Relaxed structures: HgB2SnO6

In HgB2SnO6, a fraction x of the B atoms was replaced by Al. Every composition used one cell of 10 atoms with 2 of these sites, and the atoms and the lattice relaxed.

HgB2SnO6 (R-3), relaxed in PBEsol (VASP):
{"group": "R-3", "cell": {"a": 4.912, "c": 15.892}, "sites": [["B", "6c", 0, 0, 0.2406], ["Hg", "3a", 0, 0, 0], ["O", "18f", 0.0307, 0.2953, 0.2422], ["Sn", "3b", 0, 0, 0.5]]}

HgB2SnO6 (R-3), relaxed in SCAN+rVV10 (VASP):
{"group": "R-3", "cell": {"a": 4.902, "c": 15.786}, "sites": [["B", "6c", 0, 0, 0.241], ["Hg", "3a", 0, 0, 0], ["O", "18f", 0.0338, 0.2957, 0.2423], ["Sn", "3b", 0, 0, 0.5]]}

HgB2SnO6 (R-3), relaxed in HSEsol (VASP):
{"group": "R-3", "cell": {"a": 4.864, "c": 15.809}, "sites": [["B", "6c", 0, 0, 0.2405], ["Hg", "3a", 0, 0, 0], ["O", "18f", 0.0315, 0.7352, 0.2419], ["Sn", "3b", 0, 0, 0.5]]}

HgB2SnO6 (R-3), relaxed in HSE06 (VASP):
{"group": "R-3", "cell": {"a": 4.89, "c": 16.062}, "sites": [["B", "6c", 0, 0, 0.24], ["Hg", "3a", 0, 0, 0], ["O", "18f", 0.0324, 0.7366, 0.2415], ["Sn", "3b", 0, 0, 0.5]]}

HgB2SnO6 (R-3), relaxed in LDA (SIESTA):
{"group": "R-3", "cell": {"a": 4.888, "c": 15.58}, "sites": [["B", "6c", 0, 0, 0.2412], ["Hg", "3a", 0, 0, 0], ["O", "18f", 0.0273, 0.2942, 0.243], ["Sn", "3b", 0, 0, 0.5]]}

HgAlBSnO6 (R3), relaxed in SCAN+rVV10 (VASP):
{"group": "R3", "cell": {"a": 5.104, "c": 15.513}, "sites": [["Al", "3a", 0, 0, 0.7477], ["B", "3a", 0, 0, 0.2442], ["Hg", "3a", 0, 0, 0.9928], ["O", "9b", 0.0042, 0.3534, 0.0915], ["O", "9b", 0.0378, 0.6154, 0.9136], ["Sn", "3a", 0, 0, 0.5001]]}

HgAlBSnO6 (R3), relaxed in HSEsol (VASP):
{"group": "R3", "cell": {"a": 5.073, "c": 15.554}, "sites": [["Al", "3a", 0, 0, 0.7547], ["B", "3a", 0, 0, 0.2419], ["Hg", "3a", 0, 0, 0.9958], ["O", "9b", 0.0073, 0.3562, 0.0913], ["O", "9b", 0.0405, 0.748, 0.2442], ["Sn", "3a", 0, 0, 0.5011]]}

HgAlBSnO6 (R3), relaxed in HSE06 (VASP):
{"group": "R3", "cell": {"a": 5.107, "c": 15.845}, "sites": [["Al", "3a", 0, 0, 0.7602], ["B", "3a", 0, 0, 0.24], ["Hg", "3a", 0, 0, 0.9979], ["O", "9b", 0.0075, 0.3593, 0.0916], ["O", "9b", 0.0355, 0.746, 0.242], ["Sn", "3a", 0, 0, 0.5012]]}

HgAl2SnO6 (R-3), relaxed in PBEsol (VASP):
{"group": "R-3", "cell": {"a": 5.11, "c": 16.773}, "sites": [["Al", "6c", 0, 0, 0.1763], ["Hg", "3a", 0, 0, 0], ["O", "18f", 0.0126, 0.6521, 0.56], ["Sn", "3b", 0, 0, 0.5]]}

HgAl2SnO6 (R-3), relaxed in SCAN+rVV10 (VASP):
{"group": "R-3", "cell": {"a": 5.086, "c": 16.718}, "sites": [["Al", "6c", 0, 0, 0.1766], ["Hg", "3a", 0, 0, 0], ["O", "18f", 0.0115, 0.6516, 0.5597], ["Sn", "3b", 0, 0, 0.5]]}

HgAl2SnO6 (R-3), relaxed in HSE06 (VASP):
{"group": "R-3", "cell": {"a": 5.087, "c": 16.797}, "sites": [["Al", "6c", 0, 0, 0.1764], ["Hg", "3a", 0, 0, 0], ["O", "18f", 0.012, 0.6528, 0.5595], ["Sn", "3b", 0, 0, 0.5]]}

HgAl2SnO6 (R-3), relaxed in LDA (SIESTA):
{"group": "R-3", "cell": {"a": 5.085, "c": 16.534}, "sites": [["Al", "6c", 0, 0, 0.1767], ["Hg", "3a", 0, 0, 0], ["O", "18f", 0.0137, 0.6504, 0.5608], ["Sn", "3b", 0, 0, 0.5]]}
